Relaxed point defects in Ni8GeSi7 (P-1)

Each is one defect in a periodic cell, named by the atoms that it adds and removes. Nearby atoms may have rearranged, and its site needn't be the most stable one. Unless it was free, the lattice is the bulk crystal's, which may come from another functional.

One Ni vacancy (Ge4Ni31Si28), relaxed in r2SCAN:
63
Lattice="4.0966 -3.815 6.7168 -4.0993 3.8187 6.717 -6.9944 -7.5207 -0.001" pbc="T T T"
Si -3.212 -2.79 0.825
Si -6.741 -6.516 0.962
Ni -6.013 -4.928 2.522
Si -3.764 -4.751 2.528
Ni -4.799 -2.608 2.519
Ni -2.578 -1.228 2.471
Si -0.352 -0.91 2.511
Si -6.736 -6.509 4.094
Ge -2.734 0.398 4.132
Ni -5.709 -8.673 4.186
Ge -2.213 -7.206 4.2
Ni -4.485 -6.34 4.192
Si -6.335 -3.365 4.202
Si 1.287 -3.406 4.21
Si -3.223 -2.763 4.216
Ni -0.96 -2.533 4.23
Ni -2.231 -4.884 4.256
Ni -1.269 1.183 5.832
Ni -1.968 -8.795 5.932
Si -4.206 -7.905 5.89
Ni -0.686 -6.405 5.899
Ni 1.532 -4.996 5.854
Ni -6.069 -4.936 5.873
Si -3.821 -4.748 5.887
Si -8.282 -4.064 5.884
Si -0.654 -4.125 5.886
Ni -4.811 -2.596 5.891
Ni -2.56 -1.203 5.924
Si -0.31 -0.977 5.864
Si -4.761 -0.32 5.873
Ni 2.796 -2.651 5.966
Si -6.727 -6.533 7.53
Ni -4.459 -6.331 7.542
Ni -2.197 -4.92 7.539
Ni 1.24 -1.159 7.511
Ni -6.325 -1.116 7.513
Si -2.814 0.412 7.538
Ni -5.057 1.28 7.512
Si -2.24 -7.184 7.556
Ni -9.805 -4.856 7.558
Si -6.347 -3.385 7.555
Si 1.281 -3.44 7.566
Si -3.195 -2.783 7.556
Ni -0.941 -2.575 7.578
Ni -8.557 -2.524 7.58
Ge -4.207 -8.095 9.235
Ni -6.056 -4.99 9.195
Si -3.786 -4.785 9.227
Si -0.679 -4.157 9.229
Si -8.275 -4.107 9.227
Ni -4.768 -2.64 9.193
Ni -2.521 -1.178 9.233
Si -0.275 -0.979 9.245
Ge -4.796 -0.319 9.232
Ni -1.307 1.155 9.236
Si -6.739 -6.508 10.95
Ni -4.462 -6.323 10.921
Ni -2.203 -4.916 10.925
Si -3.214 -2.771 10.903
Ni -0.971 -2.571 10.9
Ni -5.757 -8.621 10.981
Si -3.816 -4.755 12.589
Si -0.319 -0.968 12.612
